Relaxed structures from a DFT study of the reaction B2H6(g) → BH3* + BH3(g) (dissociative adsorption) at the two atoms of one dimer (bare Si and bare Si) on otherwise H-covered Si(001)-2×1, with one C atom in the nearest like top site that isn't bonded to the site

They can include metastable forms and reference structures, such as a clean host or a free molecule. Learned potentials proposed many of the starting structures, and made any amorphous part.

A slab (B2CH52Si111), relaxed in r2SCAN+rVV10 with the first 64 atoms held:
166
Lattice="15.3748 0 0 0 15.3748 0 0 0 25" pbc="T T F"
H 1.922 0.789 6
H 5.766 0.789 6
H 9.609 0.789 6
H 13.453 0.789 6
H 1.922 3.055 6
H 5.766 3.055 6
H 9.609 3.055 6
H 13.453 3.055 6
H 1.922 4.633 6
H 5.766 4.633 6
H 9.609 4.633 6
H 13.453 4.633 6
H 1.922 6.899 6
H 5.766 6.899 6
H 9.609 6.899 6
H 13.453 6.899 6
H 1.922 8.476 6
H 5.766 8.476 6
H 9.609 8.476 6
H 13.453 8.476 6
H 1.922 10.742 6
H 5.766 10.742 6
H 9.609 10.742 6
H 13.453 10.742 6
H 1.922 12.32 6
H 5.766 12.32 6
H 9.609 12.32 6
H 13.453 12.32 6
H 1.922 14.586 6
H 5.766 14.586 6
H 9.609 14.586 6
H 13.453 14.586 6
Si 1.922 1.922 6.968
Si 5.766 1.922 6.968
Si 9.609 1.922 6.968
Si 13.453 1.922 6.968
Si 1.922 5.766 6.968
Si 5.766 5.766 6.968
Si 9.609 5.766 6.968
Si 13.453 5.766 6.968
Si 1.922 9.609 6.968
Si 5.766 9.609 6.968
Si 9.609 9.609 6.968
Si 13.453 9.609 6.968
Si 1.922 13.453 6.968
Si 5.766 13.453 6.968
Si 9.609 13.453 6.968
Si 13.453 13.453 6.968
Si 0 1.922 8.327
Si 3.844 1.922 8.327
Si 7.687 1.922 8.327
Si 11.531 1.922 8.327
Si 0 5.766 8.327
Si 3.844 5.766 8.327
Si 7.687 5.766 8.327
Si 11.531 5.766 8.327
Si 0 9.609 8.327
Si 3.844 9.609 8.327
Si 7.687 9.609 8.327
Si 11.531 9.609 8.327
Si 0 13.453 8.327
Si 3.844 13.453 8.327
Si 7.687 13.453 8.327
Si 11.531 13.453 8.327
Si 3.888 0.006 9.697
Si 15.34 0.003 9.69
Si 3.866 3.844 9.676
Si 7.644 3.842 9.669
Si 11.583 3.844 9.663
Si 15.341 3.846 9.687
Si 3.886 7.68 9.697
Si 7.65 7.689 9.68
Si 11.574 7.689 9.682
Si 15.337 7.683 9.693
Si 3.877 11.531 9.688
Si 7.651 11.533 9.684
Si 11.557 11.532 9.69
Si 15.334 11.53 9.689
Si 7.646 15.372 9.679
Si 11.57 15.373 9.682
Si 9.619 3.836 10.895
Si 9.609 7.717 10.934
Si 9.604 15.348 10.932
Si 1.925 0.003 10.961
Si 1.921 3.845 10.962
Si 1.924 7.684 10.963
Si 1.918 11.532 10.958
Si 9.598 11.541 10.965
Si 13.448 0.01 11.14
Si 5.751 3.839 11.107
Si 13.451 3.852 11.128
Si 13.447 7.677 11.149
Si 5.77 11.531 11.134
Si 13.443 11.526 11.138
Si 5.784 0.02 11.154
Si 5.786 7.663 11.152
Si 9.628 1.91 12.192
Si 9.657 5.771 12.187
Si 1.928 1.925 12.279
Si 1.924 5.764 12.284
Si 1.918 9.61 12.274
Si 9.634 9.616 12.279
Si 1.921 13.454 12.275
Si 9.604 13.459 12.287
Si 13.439 1.946 12.539
Si 5.769 9.596 12.532
Si 13.427 9.603 12.548
Si 5.774 13.459 12.538
Si 13.447 13.457 12.533
Si 5.81 1.968 12.557
Si 5.803 5.716 12.556
Si 13.413 5.747 12.561
Si 11.377 1.949 13.745
Si 7.903 2.146 13.739
Si 7.902 5.479 13.723
Si 0.108 1.928 13.77
Si 3.751 1.931 13.77
Si 0.097 5.76 13.769
Si 3.746 5.756 13.782
Si 11.351 5.803 13.795
Si 11.402 9.535 13.812
Si 0.1 9.61 13.764
Si 3.733 9.61 13.768
Si 7.803 9.579 13.77
Si 0.109 13.454 13.769
Si 3.736 13.455 13.767
Si 7.798 13.508 13.791
Si 11.418 13.457 13.779
C 8.458 3.826 14.581
Si 8.732 7.539 14.615
Si 10.43 3.853 14.812
Si 0.722 0.004 14.985
Si 3.132 0.006 14.984
Si 10.809 0.028 14.974
Si 8.406 0.138 14.969
Si 0.714 3.846 14.997
Si 3.119 3.839 15.001
Si 0.703 7.686 14.98
Si 3.107 7.689 14.98
Si 0.716 11.529 14.986
Si 3.125 11.532 14.987
Si 8.427 11.535 14.995
Si 10.835 11.511 14.981
Si 10.974 7.659 15.234
H 8.064 3.835 15.605
H 10.649 3.824 16.289
H 6.079 6.72 16.303
H 0.193 0.003 16.382
H 3.663 0.001 16.379
H 7.878 0.123 16.367
H 11.349 0.057 16.366
H 0.178 3.842 16.391
H 3.657 3.834 16.395
H 0.186 7.688 16.38
H 3.61 7.709 16.385
H 0.185 11.53 16.382
H 3.662 11.529 16.381
H 7.889 11.509 16.388
H 11.345 11.534 16.385
H 7.921 7.615 16.581
B 6.767 7.621 16.954
H 6.164 8.643 16.979
H 6.831 5.136 17.378
B 6.12 6.084 17.464
H 5.009 6.014 17.872
H 6.739 7.044 18.13

A slab (B2CH52Si111), relaxed in r2SCAN+rVV10 with the first 64 atoms held:
166
Lattice="15.3748 0 0 0 15.3748 0 0 0 25" pbc="T T F"
H 1.922 0.789 6
H 5.766 0.789 6
H 9.609 0.789 6
H 13.453 0.789 6
H 1.922 3.055 6
H 5.766 3.055 6
H 9.609 3.055 6
H 13.453 3.055 6
H 1.922 4.633 6
H 5.766 4.633 6
H 9.609 4.633 6
H 13.453 4.633 6
H 1.922 6.899 6
H 5.766 6.899 6
H 9.609 6.899 6
H 13.453 6.899 6
H 1.922 8.476 6
H 5.766 8.476 6
H 9.609 8.476 6
H 13.453 8.476 6
H 1.922 10.742 6
H 5.766 10.742 6
H 9.609 10.742 6
H 13.453 10.742 6
H 1.922 12.32 6
H 5.766 12.32 6
H 9.609 12.32 6
H 13.453 12.32 6
H 1.922 14.586 6
H 5.766 14.586 6
H 9.609 14.586 6
H 13.453 14.586 6
Si 1.922 1.922 6.968
Si 5.766 1.922 6.968
Si 9.609 1.922 6.968
Si 13.453 1.922 6.968
Si 1.922 5.766 6.968
Si 5.766 5.766 6.968
Si 9.609 5.766 6.968
Si 13.453 5.766 6.968
Si 1.922 9.609 6.968
Si 5.766 9.609 6.968
Si 9.609 9.609 6.968
Si 13.453 9.609 6.968
Si 1.922 13.453 6.968
Si 5.766 13.453 6.968
Si 9.609 13.453 6.968
Si 13.453 13.453 6.968
Si 0 1.922 8.327
Si 3.844 1.922 8.327
Si 7.687 1.922 8.327
Si 11.531 1.922 8.327
Si 0 5.766 8.327
Si 3.844 5.766 8.327
Si 7.687 5.766 8.327
Si 11.531 5.766 8.327
Si 0 9.609 8.327
Si 3.844 9.609 8.327
Si 7.687 9.609 8.327
Si 11.531 9.609 8.327
Si 0 13.453 8.327
Si 3.844 13.453 8.327
Si 7.687 13.453 8.327
Si 11.531 13.453 8.327
Si 3.884 0.007 9.695
Si 11.565 -0.001 9.683
Si 15.336 0.003 9.693
Si 3.873 3.845 9.676
Si 7.65 3.843 9.672
Si 11.593 3.841 9.654
Si 15.352 3.843 9.682
Si 3.887 7.681 9.698
Si 7.642 7.689 9.684
Si 11.557 7.689 9.688
Si 15.338 7.684 9.693
Si 3.882 11.53 9.69
Si 7.651 11.532 9.685
Si 11.56 11.533 9.686
Si 15.341 11.532 9.686
Si 7.642 15.373 9.679
Si 9.638 3.83 10.886
Si 9.598 15.349 10.935
Si 1.922 0.003 10.961
Si 1.927 3.844 10.961
Si 1.924 7.684 10.963
Si 9.594 7.708 10.953
Si 1.922 11.531 10.959
Si 9.604 11.541 10.96
Si 13.44 0.01 11.144
Si 5.755 3.85 11.111
Si 13.462 3.839 11.116
Si 13.439 7.679 11.14
Si 5.772 11.527 11.141
Si 13.449 11.537 11.129
Si 5.777 0.025 11.151
Si 5.778 7.665 11.162
Si 9.615 1.913 12.194
Si 9.604 5.748 12.194
Si 1.924 1.925 12.279
Si 1.931 5.762 12.282
Si 1.919 9.609 12.275
Si 9.568 9.621 12.289
Si 1.918 13.454 12.275
Si 9.593 13.458 12.285
Si 13.432 1.946 12.546
Si 13.448 5.74 12.535
Si 5.772 9.598 12.55
Si 13.452 9.611 12.53
Si 5.765 13.464 12.531
Si 13.441 13.457 12.541
Si 5.8 1.973 12.552
Si 5.807 5.72 12.569
Si 11.361 1.946 13.75
Si 7.885 2.165 13.739
Si 11.388 5.685 13.747
Si 0.104 1.927 13.77
Si 3.744 1.932 13.77
Si 7.898 5.544 13.76
Si 0.11 5.759 13.772
Si 3.747 5.756 13.78
Si 7.789 9.527 13.822
Si 0.108 9.61 13.772
Si 3.73 9.606 13.771
Si 11.421 9.661 13.775
Si 0.106 13.455 13.771
Si 3.731 13.455 13.767
Si 7.783 13.517 13.786
Si 11.403 13.467 13.782
Si 10.49 7.666 14.531
C 8.422 3.843 14.589
Si 10.376 3.826 14.827
Si 0.719 0.004 14.987
Si 3.129 0.006 14.984
Si 10.787 0.031 14.979
Si 8.385 0.15 14.961
Si 0.713 3.841 14.996
Si 3.117 3.842 14.999
Si 0.715 7.684 14.987
Si 3.124 7.682 14.989
Si 0.717 11.534 14.99
Si 3.126 11.531 14.988
Si 8.355 11.537 14.998
Si 10.762 11.556 15.009
Si 8.289 7.536 15.086
H 8.025 3.845 15.614
H 10.631 3.849 16.296
H 0.188 0.004 16.382
H 3.659 0.002 16.38
H 7.858 0.126 16.359
H 11.328 0.057 16.37
H 0.17 3.842 16.387
H 3.641 3.829 16.397
H 5.687 5.728 16.365
H 0.177 7.684 16.38
H 3.645 7.693 16.387
H 0.181 11.532 16.384
H 3.66 11.535 16.382
H 11.311 11.535 16.397
H 7.85 11.559 16.404
B 6.29 5.687 17.392
H 7.226 4.965 17.533
H 6.613 6.905 17.758
H 5.427 5.457 18.368
H 4.838 7.385 18.626
B 5.773 6.662 18.746
H 6.385 6.591 19.762

A slab (B2CH52Si111), relaxed in r2SCAN+rVV10 with the first 64 atoms held:
166
Lattice="15.3748 0 0 0 15.3748 0 0 0 25" pbc="T T F"
H 1.922 0.789 6
H 5.766 0.789 6
H 9.609 0.789 6
H 13.453 0.789 6
H 1.922 3.055 6
H 5.766 3.055 6
H 9.609 3.055 6
H 13.453 3.055 6
H 1.922 4.633 6
H 5.766 4.633 6
H 9.609 4.633 6
H 13.453 4.633 6
H 1.922 6.899 6
H 5.766 6.899 6
H 9.609 6.899 6
H 13.453 6.899 6
H 1.922 8.476 6
H 5.766 8.476 6
H 9.609 8.476 6
H 13.453 8.476 6
H 1.922 10.742 6
H 5.766 10.742 6
H 9.609 10.742 6
H 13.453 10.742 6
H 1.922 12.32 6
H 5.766 12.32 6
H 9.609 12.32 6
H 13.453 12.32 6
H 1.922 14.586 6
H 5.766 14.586 6
H 9.609 14.586 6
H 13.453 14.586 6
Si 1.922 1.922 6.968
Si 5.766 1.922 6.968
Si 9.609 1.922 6.968
Si 13.453 1.922 6.968
Si 1.922 5.766 6.968
Si 5.766 5.766 6.968
Si 9.609 5.766 6.968
Si 13.453 5.766 6.968
Si 1.922 9.609 6.968
Si 5.766 9.609 6.968
Si 9.609 9.609 6.968
Si 13.453 9.609 6.968
Si 1.922 13.453 6.968
Si 5.766 13.453 6.968
Si 9.609 13.453 6.968
Si 13.453 13.453 6.968
Si 0 1.922 8.327
Si 3.844 1.922 8.327
Si 7.687 1.922 8.327
Si 11.531 1.922 8.327
Si 0 5.766 8.327
Si 3.844 5.766 8.327
Si 7.687 5.766 8.327
Si 11.531 5.766 8.327
Si 0 9.609 8.327
Si 3.844 9.609 8.327
Si 7.687 9.609 8.327
Si 11.531 9.609 8.327
Si 0 13.453 8.327
Si 3.844 13.453 8.327
Si 7.687 13.453 8.327
Si 11.531 13.453 8.327
Si 3.887 0.006 9.696
Si 15.34 0.003 9.69
Si 3.863 3.843 9.674
Si 7.642 3.841 9.665
Si 11.583 3.845 9.665
Si 15.34 3.846 9.687
Si 3.886 7.68 9.698
Si 7.652 7.689 9.682
Si 11.574 7.689 9.687
Si 15.336 7.683 9.695
Si 3.876 11.532 9.686
Si 7.651 11.534 9.681
Si 11.56 11.532 9.69
Si 15.335 11.53 9.689
Si 7.646 15.372 9.677
Si 11.571 15.373 9.682
Si 9.615 3.836 10.891
Si 9.61 7.719 10.944
Si 9.604 15.35 10.93
Si 1.924 0.002 10.961
Si 1.918 3.844 10.962
Si 1.923 7.682 10.964
Si 1.919 11.53 10.959
Si 9.599 11.545 10.96
Si 13.449 0.011 11.141
Si 5.749 3.835 11.099
Si 13.453 3.852 11.132
Si 5.769 11.535 11.128
Si 13.446 11.526 11.141
Si 5.783 0.02 11.151
Si 5.788 7.663 11.152
Si 13.447 7.675 11.156
Si 9.626 1.911 12.19
Si 9.647 5.768 12.193
Si 1.928 1.924 12.279
Si 1.922 5.762 12.284
Si 1.921 9.608 12.275
Si 9.626 9.625 12.282
Si 1.922 13.453 12.275
Si 9.605 13.462 12.283
Si 13.44 1.946 12.543
Si 5.798 5.709 12.546
Si 5.766 9.604 12.525
Si 5.773 13.46 12.535
Si 13.45 13.458 12.535
Si 5.808 1.965 12.552
Si 13.425 5.745 12.574
Si 13.441 9.603 12.555
Si 11.374 1.946 13.743
Si 7.899 2.14 13.735
Si 7.881 5.464 13.729
Si 0.11 1.927 13.774
Si 3.752 1.928 13.767
Si 0.108 5.761 13.788
Si 3.75 5.751 13.769
Si 11.353 5.77 13.793
Si 0.113 9.605 13.775
Si 3.738 9.61 13.765
Si 7.788 9.598 13.777
Si 11.407 9.57 13.809
Si 0.111 13.453 13.771
Si 3.737 13.454 13.766
Si 7.797 13.514 13.786
Si 11.418 13.464 13.777
Si 8.696 7.541 14.548
C 8.449 3.816 14.584
Si 10.418 3.837 14.819
Si 0.725 0.003 14.987
Si 3.135 0.004 14.983
Si 10.806 0.029 14.975
Si 8.404 0.138 14.967
Si 0.728 3.84 15.002
Si 3.131 3.838 14.995
Si 0.741 7.686 14.992
Si 3.148 7.682 14.979
Si 0.722 11.53 14.99
Si 3.131 11.532 14.986
Si 10.83 11.531 14.992
Si 8.423 11.551 15
Si 10.898 7.663 15.129
H 8.054 3.823 15.609
H 13.298 5.423 16.235
H 10.631 3.806 16.294
H 0.196 0.002 16.384
H 3.668 0.001 16.378
H 7.872 0.122 16.364
H 11.347 0.059 16.366
H 0.209 3.824 16.401
H 3.673 3.839 16.387
H 0.242 7.697 16.397
H 3.684 7.687 16.373
H 0.192 11.532 16.385
H 3.67 11.531 16.379
H 7.885 11.531 16.392
H 11.346 11.552 16.392
B 13.158 5.93 17.305
H 13.428 7.07 17.496
H 11.944 5.685 17.746
H 13.789 5.188 18.199
H 12.316 3.806 18.439
B 12.577 4.949 18.634
H 12.446 5.45 19.704

A slab (BCH49Si111), relaxed in r2SCAN+rVV10 with the first 64 atoms held:
162
Lattice="15.3748 0 0 0 15.3748 0 0 0 25" pbc="T T F"
H 1.922 0.789 6
H 5.766 0.789 6
H 9.609 0.789 6
H 13.453 0.789 6
H 1.922 3.055 6
H 5.766 3.055 6
H 9.609 3.055 6
H 13.453 3.055 6
H 1.922 4.633 6
H 5.766 4.633 6
H 9.609 4.633 6
H 13.453 4.633 6
H 1.922 6.899 6
H 5.766 6.899 6
H 9.609 6.899 6
H 13.453 6.899 6
H 1.922 8.476 6
H 5.766 8.476 6
H 9.609 8.476 6
H 13.453 8.476 6
H 1.922 10.742 6
H 5.766 10.742 6
H 9.609 10.742 6
H 13.453 10.742 6
H 1.922 12.32 6
H 5.766 12.32 6
H 9.609 12.32 6
H 13.453 12.32 6
H 1.922 14.586 6
H 5.766 14.586 6
H 9.609 14.586 6
H 13.453 14.586 6
Si 1.922 1.922 6.968
Si 5.766 1.922 6.968
Si 9.609 1.922 6.968
Si 13.453 1.922 6.968
Si 1.922 5.766 6.968
Si 5.766 5.766 6.968
Si 9.609 5.766 6.968
Si 13.453 5.766 6.968
Si 1.922 9.609 6.968
Si 5.766 9.609 6.968
Si 9.609 9.609 6.968
Si 13.453 9.609 6.968
Si 1.922 13.453 6.968
Si 5.766 13.453 6.968
Si 9.609 13.453 6.968
Si 13.453 13.453 6.968
Si 0 1.922 8.327
Si 3.844 1.922 8.327
Si 7.687 1.922 8.327
Si 11.531 1.922 8.327
Si 0 5.766 8.327
Si 3.844 5.766 8.327
Si 7.687 5.766 8.327
Si 11.531 5.766 8.327
Si 0 9.609 8.327
Si 3.844 9.609 8.327
Si 7.687 9.609 8.327
Si 11.531 9.609 8.327
Si 0 13.453 8.327
Si 3.844 13.453 8.327
Si 7.687 13.453 8.327
Si 11.531 13.453 8.327
Si 3.885 0.007 9.696
Si 11.566 -0.001 9.684
Si 15.337 0.003 9.692
Si 3.871 3.844 9.675
Si 7.649 3.842 9.669
Si 11.591 3.841 9.657
Si 15.35 3.843 9.682
Si 3.889 7.681 9.698
Si 7.648 7.689 9.685
Si 11.559 7.689 9.689
Si 15.337 7.684 9.694
Si 3.879 11.531 9.689
Si 7.649 11.534 9.682
Si 11.559 11.533 9.687
Si 15.34 11.531 9.686
Si 7.644 15.373 9.679
Si 9.632 3.832 10.886
Si 9.599 15.35 10.937
Si 1.923 0.003 10.961
Si 1.925 3.844 10.96
Si 1.924 7.684 10.962
Si 9.599 7.71 10.957
Si 1.921 11.531 10.96
Si 9.598 11.542 10.957
Si 13.443 0.01 11.144
Si 5.755 3.845 11.105
Si 13.46 3.841 11.117
Si 13.439 7.677 11.146
Si 5.77 11.53 11.136
Si 13.448 11.534 11.131
Si 5.78 0.024 11.152
Si 5.784 7.666 11.159
Si 9.617 1.914 12.195
Si 9.616 5.745 12.191
Si 1.926 1.925 12.279
Si 1.93 5.763 12.28
Si 1.921 9.608 12.276
Si 9.581 9.631 12.283
Si 1.919 13.454 12.275
Si 9.595 13.457 12.286
Si 13.435 1.946 12.545
Si 13.444 5.737 12.544
Si 5.775 9.602 12.543
Si 13.449 9.611 12.537
Si 5.767 13.463 12.533
Si 13.443 13.456 12.54
Si 5.804 1.972 12.553
Si 5.811 5.715 12.558
Si 11.365 1.944 13.747
Si 7.889 2.158 13.743
Si 7.903 5.515 13.747
Si 11.373 5.682 13.745
Si 0.107 1.928 13.772
Si 3.748 1.932 13.77
Si 0.112 5.759 13.774
Si 3.752 5.756 13.772
Si 0.11 9.608 13.774
Si 3.735 9.607 13.769
Si 7.794 9.563 13.808
Si 11.406 9.661 13.769
Si 0.107 13.455 13.771
Si 3.733 13.455 13.767
Si 7.787 13.515 13.788
Si 11.406 13.464 13.782
C 8.43 3.834 14.601
Si 10.664 7.663 14.734
Si 10.389 3.819 14.838
Si 0.721 0.004 14.987
Si 3.131 0.006 14.984
Si 10.793 0.029 14.977
Si 8.391 0.145 14.965
Si 0.72 3.842 14.999
Si 3.124 3.844 14.997
Si 8.328 7.54 14.968
Si 0.723 7.683 14.988
Si 3.133 7.681 14.986
Si 0.72 11.533 14.991
Si 3.128 11.531 14.988
Si 8.373 11.546 15.013
Si 10.78 11.555 15.02
H 8.032 3.837 15.625
H 10.644 3.819 16.306
H 10.866 7.645 16.329
H 0.191 0.004 16.383
H 3.662 0.001 16.379
H 7.863 0.124 16.363
H 11.335 0.056 16.368
H 0.179 3.843 16.391
H 3.662 3.842 16.391
H 0.191 7.683 16.384
H 3.662 7.687 16.382
H 0.185 11.532 16.385
H 3.663 11.533 16.381
H 11.329 11.546 16.407
H 7.853 11.56 16.411
B 9.48 7.629 16.653
H 9.449 8.685 17.217
H 9.523 6.612 17.286

A slab (BCH49Si111), relaxed in r2SCAN+rVV10 with the first 64 atoms held:
162
Lattice="15.3748 0 0 0 15.3748 0 0 0 25" pbc="T T F"
H 1.922 0.789 6
H 5.766 0.789 6
H 9.609 0.789 6
H 13.453 0.789 6
H 1.922 3.055 6
H 5.766 3.055 6
H 9.609 3.055 6
H 13.453 3.055 6
H 1.922 4.633 6
H 5.766 4.633 6
H 9.609 4.633 6
H 13.453 4.633 6
H 1.922 6.899 6
H 5.766 6.899 6
H 9.609 6.899 6
H 13.453 6.899 6
H 1.922 8.476 6
H 5.766 8.476 6
H 9.609 8.476 6
H 13.453 8.476 6
H 1.922 10.742 6
H 5.766 10.742 6
H 9.609 10.742 6
H 13.453 10.742 6
H 1.922 12.32 6
H 5.766 12.32 6
H 9.609 12.32 6
H 13.453 12.32 6
H 1.922 14.586 6
H 5.766 14.586 6
H 9.609 14.586 6
H 13.453 14.586 6
Si 1.922 1.922 6.968
Si 5.766 1.922 6.968
Si 9.609 1.922 6.968
Si 13.453 1.922 6.968
Si 1.922 5.766 6.968
Si 5.766 5.766 6.968
Si 9.609 5.766 6.968
Si 13.453 5.766 6.968
Si 1.922 9.609 6.968
Si 5.766 9.609 6.968
Si 9.609 9.609 6.968
Si 13.453 9.609 6.968
Si 1.922 13.453 6.968
Si 5.766 13.453 6.968
Si 9.609 13.453 6.968
Si 13.453 13.453 6.968
Si 0 1.922 8.327
Si 3.844 1.922 8.327
Si 7.687 1.922 8.327
Si 11.531 1.922 8.327
Si 0 5.766 8.327
Si 3.844 5.766 8.327
Si 7.687 5.766 8.327
Si 11.531 5.766 8.327
Si 0 9.609 8.327
Si 3.844 9.609 8.327
Si 7.687 9.609 8.327
Si 11.531 9.609 8.327
Si 0 13.453 8.327
Si 3.844 13.453 8.327
Si 7.687 13.453 8.327
Si 11.531 13.453 8.327
Si 3.884 0.007 9.695
Si 11.565 -0.001 9.685
Si 15.335 0.004 9.694
Si 3.87 3.843 9.673
Si 7.651 3.846 9.677
Si 11.591 3.842 9.659
Si 15.354 3.843 9.681
Si 3.885 7.681 9.695
Si 7.635 7.689 9.678
Si 11.564 7.689 9.683
Si 15.343 7.684 9.69
Si 3.88 11.531 9.687
Si 7.654 11.528 9.692
Si 11.559 11.531 9.691
Si 15.344 11.532 9.685
Si 7.641 15.373 9.68
Si 9.64 3.834 10.901
Si 9.594 7.708 10.932
Si 9.597 15.348 10.935
Si 1.922 0.004 10.962
Si 1.927 3.845 10.962
Si 1.925 7.685 10.964
Si 1.923 11.532 10.96
Si 9.608 11.53 10.98
Si 13.44 0.011 11.147
Si 5.749 3.847 11.107
Si 13.464 3.836 11.113
Si 13.445 7.679 11.134
Si 5.767 11.529 11.138
Si 13.452 11.541 11.127
Si 5.777 0.024 11.153
Si 5.773 7.666 11.158
Si 9.612 1.911 12.202
Si 9.584 5.77 12.195
Si 1.925 1.925 12.28
Si 1.932 5.763 12.282
Si 1.923 9.609 12.276
Si 9.556 9.591 12.3
Si 1.918 13.455 12.275
Si 9.591 13.458 12.292
Si 13.433 1.948 12.549
Si 13.459 5.74 12.524
Si 5.764 9.6 12.54
Si 13.467 9.612 12.52
Si 5.764 13.463 12.532
Si 13.442 13.458 12.544
Si 5.797 1.973 12.552
Si 5.798 5.717 12.557
Si 7.879 2.166 13.744
Si 11.4 5.7 13.732
Si 0.106 1.929 13.773
Si 3.743 1.935 13.773
Si 11.361 1.954 13.755
Si 7.875 5.553 13.757
Si 0.113 5.759 13.773
Si 3.746 5.76 13.781
Si 7.764 9.507 13.822
Si 0.114 9.611 13.773
Si 3.73 9.604 13.775
Si 11.444 9.655 13.772
Si 0.107 13.456 13.772
Si 3.73 13.455 13.769
Si 7.78 13.508 13.791
Si 11.403 13.468 13.786
Si 10.519 7.671 14.537
C 8.412 3.852 14.583
Si 10.365 3.845 14.819
Si 0.72 0.005 14.988
Si 3.13 0.007 14.985
Si 10.784 0.035 14.986
Si 8.38 0.146 14.966
Si 0.718 3.843 15
Si 3.123 3.846 15.003
Si 0.719 7.685 14.987
Si 3.129 7.683 15
Si 0.719 11.535 14.992
Si 3.128 11.531 14.991
Si 8.346 11.515 14.996
Si 10.754 11.548 15.003
Si 8.23 7.518 15.126
H 8.024 3.865 15.612
H 10.632 3.884 16.283
H 0.187 0.004 16.383
H 3.661 0.002 16.38
H 7.855 0.124 16.365
H 11.325 0.059 16.377
H 0.171 3.845 16.389
H 3.658 3.841 16.396
H 0.173 7.685 16.377
H 3.642 7.691 16.398
H 0.179 11.531 16.383
H 3.662 11.535 16.384
H 7.849 11.541 16.401
H 11.31 11.513 16.387
H 6.35 7.341 16.745
B 7.535 7.421 17.024
H 7.993 6.398 17.482
H 7.846 8.437 17.594

A slab (BCH49Si111), relaxed in r2SCAN+rVV10 with the first 64 atoms held:
162
Lattice="15.3748 0 0 0 15.3748 0 0 0 25" pbc="T T F"
H 1.922 0.789 6
H 5.766 0.789 6
H 9.609 0.789 6
H 13.453 0.789 6
H 1.922 3.055 6
H 5.766 3.055 6
H 9.609 3.055 6
H 13.453 3.055 6
H 1.922 4.633 6
H 5.766 4.633 6
H 9.609 4.633 6
H 13.453 4.633 6
H 1.922 6.899 6
H 5.766 6.899 6
H 9.609 6.899 6
H 13.453 6.899 6
H 1.922 8.476 6
H 5.766 8.476 6
H 9.609 8.476 6
H 13.453 8.476 6
H 1.922 10.742 6
H 5.766 10.742 6
H 9.609 10.742 6
H 13.453 10.742 6
H 1.922 12.32 6
H 5.766 12.32 6
H 9.609 12.32 6
H 13.453 12.32 6
H 1.922 14.586 6
H 5.766 14.586 6
H 9.609 14.586 6
H 13.453 14.586 6
Si 1.922 1.922 6.968
Si 5.766 1.922 6.968
Si 9.609 1.922 6.968
Si 13.453 1.922 6.968
Si 1.922 5.766 6.968
Si 5.766 5.766 6.968
Si 9.609 5.766 6.968
Si 13.453 5.766 6.968
Si 1.922 9.609 6.968
Si 5.766 9.609 6.968
Si 9.609 9.609 6.968
Si 13.453 9.609 6.968
Si 1.922 13.453 6.968
Si 5.766 13.453 6.968
Si 9.609 13.453 6.968
Si 13.453 13.453 6.968
Si 0 1.922 8.327
Si 3.844 1.922 8.327
Si 7.687 1.922 8.327
Si 11.531 1.922 8.327
Si 0 5.766 8.327
Si 3.844 5.766 8.327
Si 7.687 5.766 8.327
Si 11.531 5.766 8.327
Si 0 9.609 8.327
Si 3.844 9.609 8.327
Si 7.687 9.609 8.327
Si 11.531 9.609 8.327
Si 0 13.453 8.327
Si 3.844 13.453 8.327
Si 7.687 13.453 8.327
Si 11.531 13.453 8.327
Si 3.884 0.007 9.695
Si 11.565 -0.001 9.685
Si 15.335 0.004 9.694
Si 3.87 3.843 9.673
Si 7.651 3.846 9.677
Si 11.591 3.842 9.659
Si 15.354 3.843 9.681
Si 3.885 7.681 9.695
Si 7.634 7.689 9.678
Si 11.564 7.689 9.683
Si 15.343 7.685 9.689
Si 3.88 11.531 9.687
Si 7.654 11.528 9.692
Si 11.559 11.531 9.692
Si 15.344 11.532 9.685
Si 7.641 15.373 9.68
Si 9.64 3.835 10.902
Si 9.594 7.709 10.931
Si 9.597 15.348 10.936
Si 1.922 0.004 10.962
Si 1.927 3.844 10.962
Si 1.924 7.684 10.963
Si 1.923 11.532 10.96
Si 9.608 11.531 10.98
Si 13.44 0.011 11.147
Si 5.749 3.847 11.107
Si 13.465 3.835 11.112
Si 13.445 7.679 11.133
Si 5.767 11.529 11.139
Si 13.452 11.541 11.127
Si 5.777 0.024 11.153
Si 5.773 7.666 11.157
Si 9.612 1.911 12.203
Si 9.583 5.771 12.195
Si 1.924 1.925 12.28
Si 1.932 5.763 12.282
Si 1.923 9.609 12.276
Si 9.557 9.592 12.3
Si 1.918 13.455 12.275
Si 9.591 13.458 12.293
Si 13.433 1.948 12.55
Si 13.461 5.74 12.522
Si 5.764 9.6 12.541
Si 13.467 9.612 12.52
Si 5.764 13.463 12.533
Si 13.442 13.457 12.545
Si 5.797 1.973 12.552
Si 5.798 5.717 12.556
Si 7.878 2.166 13.744
Si 11.401 5.7 13.729
Si 0.106 1.929 13.773
Si 3.743 1.934 13.772
Si 11.361 1.954 13.756
Si 7.874 5.554 13.758
Si 0.114 5.759 13.773
Si 3.746 5.76 13.78
Si 7.765 9.508 13.823
Si 0.114 9.611 13.773
Si 3.731 9.604 13.775
Si 11.445 9.656 13.772
Si 0.108 13.456 13.773
Si 3.731 13.455 13.769
Si 7.78 13.507 13.792
Si 11.403 13.467 13.786
Si 10.52 7.67 14.534
C 8.413 3.852 14.582
Si 10.365 3.846 14.819
Si 0.72 0.005 14.989
Si 3.13 0.007 14.985
Si 10.784 0.035 14.986
Si 8.38 0.146 14.967
Si 0.718 3.843 15
Si 3.124 3.845 15.002
Si 0.719 7.684 14.988
Si 3.13 7.683 15
Si 0.72 11.534 14.992
Si 3.129 11.531 14.991
Si 8.346 11.515 14.997
Si 10.755 11.548 15.004
Si 8.233 7.519 15.129
H 8.026 3.865 15.612
H 10.631 3.89 16.284
H 0.187 0.004 16.383
H 3.661 0.002 16.38
H 7.856 0.124 16.365
H 11.325 0.058 16.377
H 0.172 3.845 16.389
H 3.656 3.839 16.396
H 0.174 7.684 16.377
H 3.645 7.689 16.397
H 0.18 11.53 16.384
H 3.664 11.533 16.383
H 7.848 11.539 16.402
H 11.313 11.514 16.387
H 6.373 7.359 16.781
B 7.563 7.428 17.036
H 8.021 6.399 17.481
H 7.891 8.441 17.601
